Relaxed surfaces of TlPt2Se3 (P-3m1)

Miller indices refer to the conventional cell with roughly a = 7.5 Å, c = 6.0 Å. A slab's termination, or an adsorbate's site, needn't be the most stable one. Unless it was free, the lattice is the bulk crystal's, which may come from another functional.

A (0001) slab (8 Pt, 12 Se and 4 Tl atoms), relaxed in r2SCAN+rVV10:
24
Lattice="7.4457 0 0 -3.7228 6.4482 0 0 0 24.2174" pbc="T T F"
Tl 0 4.299 7.207
Se 1.897 1.095 7.962
Se 5.549 1.095 7.962
Se 3.723 4.258 7.962
Pt 0 0 9.222
Pt 3.723 0.007 9.238
Pt 1.868 3.22 9.238
Pt 5.578 3.22 9.238
Se 0 2.176 10.482
Se -1.838 5.36 10.482
Se 1.838 5.36 10.482
Tl 3.723 2.149 11.255
Tl 0 4.299 12.963
Se 1.885 1.088 13.736
Se 5.561 1.088 13.736
Se 3.723 4.272 13.736
Pt 0 0 14.996
Pt -1.855 3.228 14.979
Pt 1.855 3.228 14.979
Pt 0 6.441 14.979
Se 0 2.191 16.255
Se -1.826 5.353 16.255
Se 1.826 5.353 16.255
Tl 3.723 2.149 17.01

A (0001) slab (12 Pt, 18 Se and 6 Tl atoms), relaxed in r2SCAN+rVV10 with the first 14 atoms held:
36
Lattice="7.4457 0 0 -3.7228 6.4482 0 0 0 29.995" pbc="T T F"
Tl 3.723 2.149 11.24
Tl 0 4.299 12.978
Se 1.89 1.091 13.736
Se 5.556 1.091 13.736
Se 3.723 4.266 13.736
Pt 0 0 14.997
Pt 3.723 0 14.997
Pt -1.861 3.224 14.997
Pt 1.861 3.224 14.997
Se 0 2.182 16.259
Se -1.833 5.357 16.259
Se 1.833 5.357 16.259
Tl 3.723 2.149 17.017
Tl 0 4.299 18.755
Tl 0 4.299 7.207
Se 1.897 1.095 7.962
Se 5.549 1.095 7.962
Se 3.723 4.258 7.962
Pt 0 0 9.222
Pt 3.723 0.007 9.238
Pt 1.868 3.22 9.238
Pt 5.578 3.22 9.238
Se 0 2.176 10.482
Se -1.838 5.36 10.482
Se 1.838 5.36 10.482
Se 1.885 1.088 19.513
Se 5.561 1.088 19.513
Se 3.723 4.272 19.513
Pt 0 0 20.773
Pt -1.855 3.228 20.757
Pt 1.855 3.228 20.757
Pt 0 6.441 20.757
Se 0 2.191 22.033
Se -1.826 5.353 22.033
Se 1.826 5.353 22.033
Tl 3.723 2.149 22.788
